Relaxed surfaces of ScWSi (P-62m)

Miller indices refer to the conventional cell with roughly a = 6.8 Å, c = 3.6 Å. A slab's termination, or an adsorbate's site, needn't be the most stable one. Unless it was free, the lattice is the bulk crystal's, which may come from another functional.

A (10-10) slab (9 Sc, 9 Si and 9 W atoms), relaxed in LDA:
27
Lattice="3.5152 0 0 0 6.8667 0 0 0 31.5153" pbc="T T F"
Sc 1.758 2.169 7.52
Si 0 6.777 7.921
W 0 4.363 8.309
W 0 1.674 9.705
Si 1.758 3.427 9.804
Sc 1.758 6.117 9.867
W 0 4.285 11.331
Si 0 0.01 11.8
Sc 1.758 2.064 12.155
Sc 1.758 5.523 13.39
Si 0 3.43 13.764
W 0 0.892 14.239
Sc 1.758 2.736 15.758
W 0 5.083 15.758
Si 1.758 6.853 15.758
W 0 0.892 17.277
Si 0 3.43 17.751
Sc 1.758 5.523 18.125
Sc 1.758 2.064 19.36
Si 0 0.01 19.716
W 0 4.285 20.184
Sc 1.758 6.117 21.649
Si 1.758 3.427 21.712
W 0 1.674 21.811
W 0 4.363 23.206
Si 0 6.777 23.594
Sc 1.758 2.169 23.995

A (11-21) slab (15 Sc, 15 Si and 15 W atoms), relaxed in LDA with the first 13 atoms held:
45
Lattice="7.7142 0 0 -1.4543 7.5759 0 0 0 25.9528" pbc="T T F"
Si 6.26 1.352 11.134
Si 0.147 6.402 11.134
W 2.415 2.922 12.402
Si 4.005 4.846 12.362
Sc 0.56 0.678 12.868
W 6.383 5.315 12.956
W 4.017 7.271 12.956
Sc 5.218 2.608 13.337
Sc 1.578 5.616 13.337
Si 3.204 0.765 13.59
Si 0.147 3.29 13.59
Si 5.606 6.785 14.819
W 4.017 4.861 14.859
Si 0.932 1.127 6.9
Sc 3.487 4.22 7.995
W 5.781 6.996 7.99
W 3.024 1.275 8.222
W 0.682 3.21 8.222
Sc 5.88 1.827 8.38
Sc 0.686 6.119 8.38
Si 6.207 4.505 8.552
Si 3.254 6.945 8.552
W 0.78 0.944 9.589
Si 2.38 2.88 9.982
W 4.756 3.349 10.484
W 2.392 5.302 10.484
Sc 5.176 6.264 10.46
Sc 3.643 0.616 10.887
Sc -0.082 3.693 10.887
Sc 2.165 2.62 15.272
W 7.116 1.621 15.423
W 0.25 7.294 15.423
Sc 4.623 0.001 15.775
Sc -0.87 4.54 15.775
Si 4.802 2.717 16.048
Si 1.763 5.228 16.048
Si 0.857 1.038 17.4
W 5.545 6.711 17.372
W 3.236 1.683 17.74
W 1.042 3.495 17.74
Sc 3.767 4.558 17.77
Sc 6.245 2.012 18.196
Sc 0.799 6.512 18.196
Si 6.62 4.717 18.461
Si 3.384 7.39 18.461

A (11-20) slab (12 Sc, 12 Si and 12 W atoms), relaxed in LDA with the first 13 atoms held:
36
Lattice="3.5152 0 0 0 11.8935 0 0 0 27.8592" pbc="T T F"
Si 1.758 0 11.77
Si 0 3.965 11.77
Si 0 7.929 11.77
Sc 1.758 5.947 12.477
Sc 1.758 2.361 13.133
Sc 1.758 9.533 13.133
W 0 0 13.542
W 0 4.412 14.317
W 0 7.482 14.317
Si 0 1.982 15.203
Si 1.758 5.947 15.203
Si 0 9.911 15.203
Sc 1.758 0 15.91
Si 1.758 5.947 7.275
W 0 4.352 7.67
W 0 7.541 7.67
Si 0 2.044 8.431
Si 0 9.85 8.431
Sc 1.758 0 9.036
W 0 5.947 9.566
Sc 1.758 3.567 9.754
Sc 1.758 8.327 9.754
W 0 1.475 10.852
W 0 10.419 10.852
Sc 1.758 3.604 16.566
Sc 1.758 8.289 16.566
W 0 5.947 17
W 0 1.522 17.778
W 0 10.371 17.778
Si 1.758 0 18.573
Si 0 3.949 18.619
Si 0 7.945 18.619
Sc 1.758 5.947 19.207
Sc 1.758 2.246 19.945
Sc 1.758 9.647 19.945
W 0 0 20.279

A (20-21) slab (30 Sc, 30 Si and 30 W atoms), relaxed in LDA with the first 28 atoms held:
90
Lattice="9.8275 0 0 -4.798 12.8681 0 0 0 26.2508" pbc="T T F"
Si 0.116 3.707 11.234
Si -2.283 10.141 11.234
Sc 8.192 1.6 11.323
Sc 5.793 8.034 11.323
W 5.649 0.214 11.99
W 3.25 6.648 11.99
Si 0.116 0.043 12.747
Sc 0.421 6.031 12.658
Si -2.283 6.477 12.747
Sc -1.978 12.465 12.658
Si 6.287 2.344 13.125
W 8.164 3.99 13.088
Sc 5.334 4.898 13.125
Si 3.888 8.778 13.125
W 5.765 10.424 13.088
Sc 2.936 11.332 13.125
W 3.791 2.359 13.162
W 1.392 8.793 13.162
Si 2.631 4.645 13.504
Si 0.232 11.079 13.504
Sc 0.879 2.537 13.593
Sc -1.52 8.971 13.593
W 8.164 1.152 14.261
W 5.765 7.586 14.261
Sc 5.334 0.534 14.928
Sc 2.936 6.968 14.928
Si 2.631 0.981 15.017
Si 0.232 7.415 15.017
Si 1.564 1.018 7.756
Sc 5.414 4.393 8.142
Sc 2.737 10.666 8.226
Si -0.042 10.918 8.246
W -4.034 11.619 8.165
Si 2.51 4.615 8.313
Si -1.216 6.572 8.393
Sc 0.199 3.295 8.497
Sc -2.218 9.382 8.531
W 3.331 2.38 8.69
W 8.999 0.552 8.836
W 0.439 8.492 8.801
Si 4.949 9.188 8.78
Si 7.4 2.596 8.947
W 6.214 6.943 8.871
Sc 5.61 0.607 9.033
Sc 3.24 7.15 9.105
W -1.91 12.291 9.427
W 0.807 5.782 9.659
W 1.134 1.142 10.398
Sc 7.745 5.01 10.409
Si 5.009 5.514 10.513
Si 2.577 12.012 10.456
Sc 5.206 11.301 10.625
W 5.596 2.985 10.73
W -1.105 7.903 10.683
W 3.17 9.479 10.769
Si 3.718 1.344 10.876
Sc 2.77 3.915 10.919
Si 1.389 7.814 10.948
Sc 0.403 10.434 10.906
Si -1.046 3.239 15.324
Sc -1.979 5.857 15.35
Si -3.365 9.634 15.327
Sc -4.399 12.309 15.318
W 3.989 9.737 15.447
W 6.316 3.29 15.505
W 0.797 4.926 15.549
W -1.597 11.377 15.593
Si 5.178 5.592 15.735
Si 2.755 12.01 15.751
Sc 3.463 3.436 15.866
Sc 1.032 9.846 15.858
W 0.843 2.165 16.606
W -1.494 8.503 16.649
Sc 7.983 1.479 17.19
Sc 5.597 7.908 17.208
Si 5.389 1.788 17.345
W 3.385 5.959 17.401
Si 2.914 8.465 17.436
W -3.28 10.883 17.395
W -0.701 4.351 17.465
W 0.993 12.095 17.584
Sc 3.057 0.48 17.691
Sc 0.677 6.897 17.671
Si 1.815 4.139 17.87
Si 0.439 0.18 18.001
Si -1.975 6.457 18.028
Si -1.004 10.595 18.018
Sc 3.658 10.987 18.035
Sc 5.781 4.52 18.054
W 1.184 9.879 18.628

A (0001) slab (9 Sc, 9 Si and 9 W atoms), relaxed in LDA with the first 9 atoms held:
27
Lattice="6.8667 0 0 -3.4334 5.9468 0 0 0 23.6881" pbc="T T F"
Si 0 0 10.965
Sc 4.141 0 10.965
Sc 1.363 2.361 10.965
Sc -2.07 3.586 10.965
W 1.773 0 12.723
W -0.886 1.535 12.723
Si 3.433 1.982 12.723
Si 0 3.965 12.723
W 2.547 4.412 12.723
Si 0 0 7.438
Sc 4.181 0 7.613
Sc 1.343 2.326 7.613
Sc -2.091 3.621 7.613
W 1.777 0 9.21
W -0.889 1.539 9.21
Si 3.433 1.982 9.177
Si 0 3.965 9.177
W 2.545 4.407 9.21
Si 0 0 14.37
Sc 4.116 0 14.504
Sc 1.375 2.382 14.504
Sc -2.058 3.565 14.504
W 1.599 0 16.199
W -0.8 1.385 16.199
W 2.634 4.562 16.199
Si 3.433 1.982 16.38
Si 0 3.965 16.38

A (10-11) slab (24 Sc, 24 Si and 24 W atoms), relaxed in LDA:
72
Lattice="6.8667 0 0 0 13.816 0 0 0 27.0043" pbc="T T F"
Si 0.173 0.84 7.325
Sc 4.177 0.866 7.467
Si 0.147 10.027 7.946
Si 3.518 3.387 7.951
W 2.651 9.331 8.311
W 5.943 2.795 8.375
Sc 4.669 5.881 8.685
Sc 1.288 12.575 8.668
W 1.81 1.841 8.883
W 5.142 8.823 8.983
Sc 1.362 4.703 9.233
Sc 4.826 11.569 9.251
W 5.949 0.626 9.658
Si 6.853 7.003 9.817
Si 3.396 0.023 9.861
W 2.527 7.485 9.854
Sc 0.692 9.605 10.543
Si 0.112 2.711 10.581
Sc 4.096 2.668 10.556
Si 3.423 9.679 10.59
Si 3.424 5.274 10.945
Si 6.828 12.207 10.947
W 5.963 4.913 11.105
W 2.513 11.859 11.224
Sc 1.381 0.626 11.671
Sc 4.826 7.564 11.676
W 1.81 3.623 12.031
W 5.199 10.505 12.034
Sc 1.306 6.518 12.28
Sc 4.752 13.421 12.281
W 5.961 2.241 12.789
W 2.531 9.151 12.811
Si 3.42 1.879 13.042
Si 6.851 8.803 13.038
Sc 4.114 4.469 13.497
Si 6.828 4.47 13.464
Sc 0.681 11.383 13.507
Si 3.394 11.382 13.54
Si 6.853 0.157 13.962
Si 3.418 7.049 13.966
W 5.964 6.701 14.193
W 2.528 13.611 14.215
Sc 1.318 2.43 14.723
Sc 4.74 9.334 14.725
W 1.766 5.347 14.97
W 5.243 12.229 14.974
Sc 4.814 1.41 15.334
Sc 1.393 8.288 15.328
W 5.947 3.992 15.78
W 2.529 10.939 15.899
Si 3.395 3.645 16.057
Si 6.857 10.578 16.059
Si 6.856 6.173 16.414
Si 3.545 13.141 16.423
Sc 0.663 13.184 16.449
Sc 4.125 6.247 16.461
Si 6.829 2.013 17.143
W 5.96 8.367 17.15
Si 3.42 8.849 17.188
W 2.515 1.41 17.346
Sc 1.392 4.282 17.753
Sc 4.795 11.149 17.772
W 1.708 7.029 18.021
W 5.244 0.194 18.122
Sc 4.721 3.277 18.336
Sc 1.236 9.971 18.319
W 2.509 13.057 18.629
W 6.084 6.521 18.693
Si 3.58 5.824 19.058
Si 0.085 12.465 19.054
Sc 0.744 1.169 19.537
Si 3.607 1.196 19.679

A (10-12) slab (21 Sc, 21 Si and 21 W atoms), relaxed in LDA:
63
Lattice="6.8667 0 0 0 12.4021 0 0 0 26.3516" pbc="T T F"
Si 3.531 2.504 7.533
Sc 4.717 9.478 7.571
W 6.025 1.817 7.791
Si 3.423 7.2 8.07
W 1.692 1.049 8.241
Sc 0.753 7.236 8.171
Si 3.43 11.546 8.624
Sc 4.739 4.835 8.768
W 5.941 12.001 8.755
Sc 1.399 3.683 9.131
Si 0.048 9.615 9.053
W 2.55 9.218 9.329
W 5.222 7.715 9.706
Sc 4.113 1.46 9.95
Si 0.019 1.501 10.027
Si 6.855 5.754 10.204
W 2.54 6.248 10.187
Sc 1.394 11.597 10.566
Si 3.412 3.912 10.898
Sc 4.804 10.47 10.856
W 5.954 3.505 11.047
Sc 0.683 8.22 11.395
Si 3.454 8.207 11.421
W 1.819 1.982 11.56
W 5.957 0.463 12.026
Sc 4.824 5.949 12.071
Si 3.416 0.041 12.168
Sc 1.338 4.778 12.428
Si 0.02 10.556 12.677
W 2.547 10.1 12.806
Sc 4.131 2.491 13.176
Si 6.859 2.491 13.176
W 5.197 8.692 13.176
W 2.547 7.284 13.546
Si 0.02 6.827 13.675
Sc 1.338 0.204 13.924
Si 3.416 4.941 14.183
W 5.957 4.519 14.325
Sc 4.824 11.435 14.281
W 1.819 2.999 14.792
Si 3.454 9.177 14.93
Sc 0.683 9.163 14.957
W 5.954 1.477 15.304
Si 3.412 1.07 15.454
Sc 4.804 6.914 15.496
Sc 1.394 5.787 15.786
Si 6.855 11.63 16.147
W 2.54 11.136 16.165
Si 0.019 3.481 16.325
Sc 4.113 3.522 16.402
W 5.222 9.669 16.646
W 2.55 8.166 17.023
Sc 1.399 1.299 17.221
Si 0.048 7.769 17.298
Sc 4.739 0.147 17.583
W 5.941 5.382 17.596
Si 3.43 5.838 17.728
W 1.692 3.933 18.111
Sc 0.753 10.147 18.18
Si 3.423 10.184 18.281
W 6.025 3.165 18.56
Si 3.531 2.477 18.818
Sc 4.717 7.906 18.781

A (21-30) slab (15 Sc, 15 Si and 15 W atoms), relaxed in LDA with the first 18 atoms held:
45
Lattice="3.5152 0 0 0 18.1676 0 0 0 26.8358" pbc="T T F"
Si 0 15.572 11.607
Sc 1.758 3.874 11.751
W 0 9.126 11.945
Si 0 11.679 12.357
W 0 6.111 12.526
W 0 1.633 12.599
Sc 1.758 17.405 12.643
Sc 1.758 13.759 12.677
Si 1.758 7.786 13.106
Si 0 3.893 13.855
Sc 1.758 10.362 13.998
W 0 15.615 14.193
Si 0 0 14.604
W 0 8.121 14.847
W 0 12.599 14.773
Sc 1.758 2.08 14.924
Sc 1.758 5.725 14.891
Si 1.758 14.275 15.354
Si 1.758 12.827 7.591
W 0 14.477 7.653
Si 0 16.893 7.96
Sc 1.758 0.947 8.293
W 0 11.324 8.263
Si 0 9.194 9.457
Sc 1.758 15.627 9.563
W 0 2.696 9.778
W 0 13.26 9.819
Si 0 5.125 10.179
W 0 17.908 10.215
Sc 1.758 7.272 10.452
Sc 1.758 10.951 10.452
Si 1.758 1.33 10.889
Si 0 10.385 16.083
Sc 1.758 16.812 16.197
W 0 3.903 16.472
Si 0 6.466 16.825
Sc 1.758 8.535 17.024
W 0 0.87 17.124
Sc 1.758 12.289 17.075
W 0 14.66 17.074
Si 1.758 2.555 17.53
Si 0 16.795 18.254
Sc 1.758 5.055 18.443
W 0 2.904 19.197
Sc 1.758 0.668 19.34

A (30-31) slab (21 Sc, 21 Si and 21 W atoms), relaxed in LDA with the first 24 atoms held:
63
Lattice="6.8667 0 0 3.4334 12.1068 0 0 0 26.9865" pbc="T T F"
W 2.547 3.957 11.293
Sc 4.796 5.894 11.437
Sc 0.707 1.672 11.767
Si 3.433 1.672 11.767
Sc 8.23 9.557 12.096
W 5.98 11.494 12.241
W 5.206 3.203 12.63
Si 6.867 7.239 12.63
Si 3.433 11.274 12.63
W 2.547 7.019 13.019
Sc 4.796 8.956 13.163
Si 3.433 4.734 13.493
Sc 7.574 4.734 13.493
Sc 4.796 0.512 13.823
W 2.547 2.449 13.967
Si 6.867 2.229 14.357
W 5.206 6.265 14.357
Si 6.867 10.3 14.357
W 9.414 10.081 14.746
Sc 4.796 12.017 14.89
Si 3.433 7.796 15.22
Sc 7.574 7.796 15.22
Sc 4.796 3.574 15.55
W 2.547 5.511 15.694
Si 3.589 10.103 7.547
Si 7.534 7.553 8.017
W 5.955 9.542 8.102
Sc 8.109 11.923 8.084
Sc 3.74 7.52 8.229
Sc 1.411 3.486 8.733
W 5.959 5.926 8.975
W 8.725 9.363 9.122
Si 6.912 1.132 9.186
Si 3.597 5.039 9.2
W 2.478 0.886 9.612
Sc 4.777 2.765 9.716
W 5.982 8.222 10.147
Sc 4.152 10.743 10.082
Si 6.849 10.706 10.065
Sc 8.359 6.442 10.394
Si 6.823 4.183 10.826
W 5.188 0.15 10.85
Si 3.416 8.242 10.892
Si 3.451 1.241 16.092
Si 6.828 5.314 16.133
W 5.172 9.281 16.177
Sc 1.527 3.064 16.372
Sc 7.538 10.913 16.831
W 6.104 1.315 16.882
Si 3.404 10.916 16.886
Sc 4.742 6.632 17.301
W 2.521 8.653 17.395
Si 6.946 8.448 17.813
W 1.482 0.401 18.032
W 6.059 3.586 18.028
Si 3.45 4.266 17.981
Sc 8.273 6.021 18.268
Sc 3.966 1.706 18.802
W 1.385 2.836 18.904
Sc 4.599 9.603 18.956
W 9.071 11.175 18.994
Si 6.676 11.327 19.358
Si 6.479 1.303 19.568

A (21-31) slab (18 Sc, 18 Si and 18 W atoms), relaxed in LDA with the first 18 atoms held:
54
Lattice="7.7142 0 0 0.1475 9.8264 0 0 0 25.5101" pbc="T T F"
Sc 6.82 6.795 11.237
Sc 2.162 4.808 11.266
Si 1.749 7.519 11.312
Si 7.061 1.383 11.627
W 7.073 3.879 11.596
Si 4.806 5.074 11.943
W 1.725 1.986 12.085
W 5.618 9.356 12.147
Sc 4.634 2.372 12.379
Sc 0.707 9.286 13.131
Si 3.204 0.183 13.205
Sc 3.764 7.299 13.159
Si 0.948 3.874 13.521
W 0.96 6.37 13.49
Si 6.407 7.565 13.837
W 7.073 2.021 14.041
W 3.327 4.477 13.979
Sc 6.236 4.863 14.273
Si 6.12 2.223 7.444
Sc 3.474 1.955 7.523
Si 3.918 6.003 7.549
Sc 6.819 9.452 7.524
W 3.975 8.513 8.029
Si 1.823 9.792 8.129
W 6.152 6.822 8.485
W 2.408 4.384 8.592
Sc 1.489 7.178 8.587
Sc 0.548 2.252 9.329
Sc 5.183 4.24 9.314
Si 7.766 4.979 9.26
W 5.487 1.453 9.64
Si 5.649 8.845 9.806
W 4.035 6.918 10.036
Si 3.188 2.561 10.098
W 0.289 9.318 10.156
Sc 3.156 9.726 10.523
Sc 5.45 9.824 14.849
Sc 2.151 1.962 14.96
Si 4.799 2.692 15.118
Si 2.606 6.367 15.336
Si 0.155 0.263 15.746
W 2.682 8.961 15.904
W 1.008 4.544 16.035
Sc 0.161 7.388 16.108
W 4.906 7.225 16.456
Sc 6.802 2.469 16.926
Sc 3.817 4.45 16.886
W 3.919 1.151 17.04
Si 6.496 5.317 16.951
W 6.101 9.435 17.344
Si 1.864 2.714 17.556
W 2.553 7.104 17.599
Sc 1.301 0.066 18.193
Si 3.982 8.856 18.411

A (30-31) slab (42 Sc, 42 Si and 42 W atoms), relaxed in LDA:
126
Lattice="6.8667 0 0 0 24.2137 0 0 0 26.9865" pbc="T T F"
Si 0.29 1.24 7.129
Sc 4.269 1.295 7.454
Sc 1.208 21.492 7.762
W 5.987 23.488 7.9
Sc 4.747 9.726 8.055
Si 3.573 22.972 8.21
W 1.533 2.943 8.361
Si 3.472 7.242 8.428
W 4.602 14.411 8.428
Si 0.077 19.047 8.374
W 2.493 12.211 8.505
Si 0.128 11.394 8.631
Si 6.838 4.776 8.741
Si 3.581 16.575 8.818
Sc 4.821 20.748 8.849
Sc 4.095 4.625 9.048
Sc 1.321 8.949 8.99
W 2.499 18.791 9.012
W 5.879 7.001 9.069
Sc 0.685 16.544 9.119
W 6.204 2.35 9.326
Sc 1.496 0.251 9.399
Si 0.032 13.921 9.721
W 2.64 14.335 9.783
Si 3.45 2.093 9.857
W 1.74 6.213 9.873
Si 6.818 22.22 9.929
Sc 4.837 12.332 9.955
W 5.206 18.205 9.952
Si 3.332 10.227 10.157
W 2.51 21.913 10.247
Sc 4.791 23.961 10.413
W 5.957 9.916 10.531
Sc 1.384 11.845 10.942
Sc 0.688 19.762 10.987
Si 3.513 19.769 11.013
Sc 1.378 3.487 11.083
W 5.936 5.487 11.101
Si 0.115 7.753 11.097
Sc 4.083 7.759 11.088
W 2.548 17.436 11.115
Sc 4.895 15.481 11.177
Si 0.007 1.141 11.562
Si 3.396 5.202 11.641
Si 0.003 17.231 11.697
W 5.255 21.291 11.753
W 2.543 0.885 11.999
W 1.795 9.247 11.975
Si 3.452 13.272 12.049
Sc 4.774 2.841 12.112
W 5.992 12.996 12.383
Sc 1.271 14.895 12.359
Sc 0.713 22.809 12.449
Si 3.418 22.784 12.424
Sc 4.113 10.704 12.836
Si 6.825 10.676 12.806
Sc 1.37 6.485 13.027
Sc 4.82 18.568 13.005
W 2.552 20.562 13.144
W 5.173 0.139 13.281
Si 6.848 4.171 13.301
W 5.973 8.415 13.265
Si 3.431 16.224 13.413
Si 6.864 20.378 13.574
W 2.54 3.973 13.722
Si 3.414 8.218 13.685
W 1.74 12.25 13.706
W 5.986 16.04 13.842
Sc 4.804 5.904 13.96
Sc 1.386 18.034 13.982
Sc 0.679 1.685 14.15
Si 3.391 1.713 14.18
Sc 4.147 13.793 14.538
Si 6.851 13.819 14.562
Sc 4.704 21.707 14.628
W 2.559 23.606 14.603
Sc 1.34 9.548 14.875
Si 0.018 23.331 14.937
W 5.228 3.142 15.011
W 5.976 11.503 14.988
W 1.821 15.311 15.234
Si 6.83 7.187 15.345
Si 3.436 19.371 15.289
Si 3.44 11.248 15.424
Sc 1.462 21.121 15.81
Sc 0.65 4.63 15.899
Si 3.548 4.636 15.889
W 2.502 6.902 15.885
Sc 4.811 8.902 15.903
W 5.981 19.167 15.872
Sc 4.818 0.544 16.045
Si 0.08 16.833 15.973
Sc 4.122 16.841 16
W 2.524 2.472 16.455
Sc 1.357 12.641 16.573
W 5.944 14.69 16.739
Si 6.765 2.161 16.829
Sc 1.404 0.056 17.031
W 1.772 18.398 17.034
W 5.173 6.176 17.113
Si 0.017 10.296 17.129
Si 3.385 14.382 17.057
W 6.073 22.268 17.203
Si 3.465 22.681 17.266
Sc 4.929 12.137 17.588
W 2.77 10.039 17.661
W 2.445 5.388 17.918
Sc 0.662 7.764 17.939
Sc 4.119 20.058 17.867
Sc 4.754 3.44 17.996
W 5.932 17.811 17.974
Sc 1.388 15.854 18.138
Si 3.404 7.613 18.245
Si 0.148 20.027 18.168
Si 3.562 0.995 18.355
W 5.927 0.178 18.482
Si 0.038 5.147 18.559
W 4.966 9.446 18.626
Si 3.511 17.555 18.612
W 1.168 22.192 18.559
Si 0.14 13.631 18.776
Sc 1.314 2.663 18.931
W 2.554 13.115 19.087
Sc 4.642 15.11 19.224
Sc 0.836 11.094 19.533
Si 3.724 11.148 19.858

A (0001) slab (36 Sc, 36 Si and 36 W atoms), relaxed in LDA:
108
Lattice="6.8667 0 0 0 23.787 0 0 0 25.4457" pbc="T T F"
Si 3.416 17.75 7.377
Sc 0.733 17.761 7.52
Sc 4.715 20.165 7.516
Si 6.832 0.174 7.603
Sc 4.189 11.777 7.617
Sc 4.682 15.339 7.595
Sc 1.246 21.606 7.559
Sc 1.183 13.744 7.724
W 2.52 19.401 9.05
Si 6.844 19.825 9.028
Si 3.409 21.935 8.998
Si 3.475 2.178 9.079
Si 6.851 15.727 9.071
W 2.519 16.169 9.13
W 5.225 17.775 9.08
W 5.907 22.279 9.135
W 1.869 0.209 9.155
W 5.946 1.797 9.218
Si 0.045 4.1 9.199
W 2.809 4.876 9.242
Si 3.587 9.75 9.19
W 6.232 10.542 9.204
Si 3.362 13.727 9.219
Si 6.795 7.927 9.267
W 1.78 11.59 9.348
W 5.907 13.153 9.288
W 5.169 5.887 9.466
W 2.405 7.476 9.463
Si 0.017 0.093 10.805
Sc 0.686 17.79 10.803
Si 3.425 17.835 10.782
Sc 4.776 20.222 10.784
Sc 1.366 21.476 10.79
Sc 4.136 0.1 10.866
Sc 1.41 2.475 10.943
Sc 4.785 15.429 10.9
Sc 1.341 14.193 10.973
Sc 4.823 3.632 11.062
Sc 0.69 5.984 11.129
Sc 4.832 8.333 11.147
Sc 4.159 11.799 11.061
Si 3.432 6.032 11.238
Sc 1.432 9.466 11.154
Si 0.043 11.834 11.159
W 2.521 19.407 12.51
Si 6.853 19.83 12.514
Si 3.469 21.82 12.548
W 6.01 22.27 12.506
W 1.794 0.002 12.576
Si 0.019 15.849 12.618
W 2.56 16.309 12.563
W 5.211 17.83 12.556
W 5.988 1.534 12.656
Si 3.428 1.99 12.747
Si 3.428 13.883 12.698
Si 0.019 3.955 12.827
W 5.988 13.427 12.79
W 2.56 4.416 12.883
W 5.211 5.937 12.889
W 2.521 7.514 12.935
Si 6.853 7.937 12.932
Si 3.469 9.926 12.897
W 6.01 10.377 12.94
W 1.794 11.895 12.869
Si 3.432 17.925 14.208
Sc 0.69 17.878 14.317
Sc 4.832 20.226 14.298
Sc 1.432 21.36 14.292
Si 0.043 23.727 14.286
Sc 4.823 15.525 14.384
Sc 4.159 23.693 14.385
Sc 1.341 2.299 14.472
Sc 4.785 3.535 14.545
Sc 1.41 14.368 14.502
Sc 0.686 5.896 14.643
Si 0.017 11.987 14.641
Sc 4.136 11.993 14.58
Si 3.425 5.942 14.664
Sc 4.776 8.329 14.661
Sc 1.366 9.582 14.656
W 5.169 17.781 15.979
W 2.405 19.369 15.983
W 1.78 23.483 16.098
W 5.907 1.259 16.158
Si 3.362 1.833 16.227
W 5.946 13.69 16.228
Si 0.045 15.993 16.246
W 2.809 16.77 16.203
Si 6.795 19.821 16.179
W 6.232 22.436 16.242
W 2.519 4.275 16.316
W 5.907 10.386 16.311
W 1.869 12.102 16.29
Si 3.587 21.643 16.256
Si 6.851 3.833 16.375
W 5.225 5.881 16.366
W 2.52 7.508 16.396
Si 6.844 7.931 16.417
Si 3.409 10.041 16.448
Si 3.475 14.072 16.367
Sc 1.183 1.85 17.722
Si 6.832 12.068 17.842
Sc 4.189 23.67 17.829
Sc 4.682 3.445 17.851
Sc 0.733 5.868 17.925
Sc 4.715 8.272 17.929
Sc 1.246 9.713 17.887
Si 3.416 5.856 18.069
